Tetragonal Mg2YCP from first principles

The formula and the starting structure were drawn at random, so another structure may well be more stable.

We optimised the atoms and lattice with plane-wave PBEsol in VASP, keeping the symmetry. For comparison we relaxed it with the machine-learned potential PET-MAD-S 1.6 and PBE (GPAW).

Computing times, on virtual CPUs of a shared server
Method | k-points | One run
PBEsol (VASP) | 9×9×7 | not given
PBE (GPAW) | 9×9×7 | 1.9 min on 2 CPUs
r2SCAN (GPAW) | 9×9×7 | 2.7 min on 2 CPUs
PET-MAD-S 1.6 | n/a | under 1 s on 1 CPU
One run is the wall time to compute the 5-atom cell from scratch, at fixed geometry with those k-points, plus any analysis of its bands, orbitals and charges, which differs between methods.

A machine-learned potential finds that this structure, once disturbed, distorts and gains at least 23 meV per atom. The density of states is a broadened average over interpolated bands, and can be 20% or more from the value at the Fermi level itself. The formation energy's elemental references include diamond-cubic C and orthorhombic P.

The crystal is tetragonal, P4mm (No. 99), with a = 4.156 Å, c = 5.140 Å. Its sites are C 1b (1/2, 1/2, 0.541); Mg 2c (0, 1/2, 0.470); P 1a (0, 0, 0.095); Y 1b (1/2, 1/2, 0.988).

Method | Formation energy (eV/atom) | Volume per atom (Å³) | Bulk modulus (GPa) | Density of states at E_F (states/eV per atom)
PBEsol | −0.469 | 17.76 | n/a | 0.10
PET-MAD-S 1.6 | −0.650 | 17.96 | 72 | n/a
PBE | −0.494 | 18.33 | n/a | 0.07

It has no band gap in PBEsol, and the states at the Fermi level are mainly C p and Y d. Local-orbital rev-vdW-DF2 in the program CP2K has no result, as it failed a test of convergence.

At 0 K, PET-MAD-S 1.6 finds no imaginary vibration in a supercell of 40 atoms.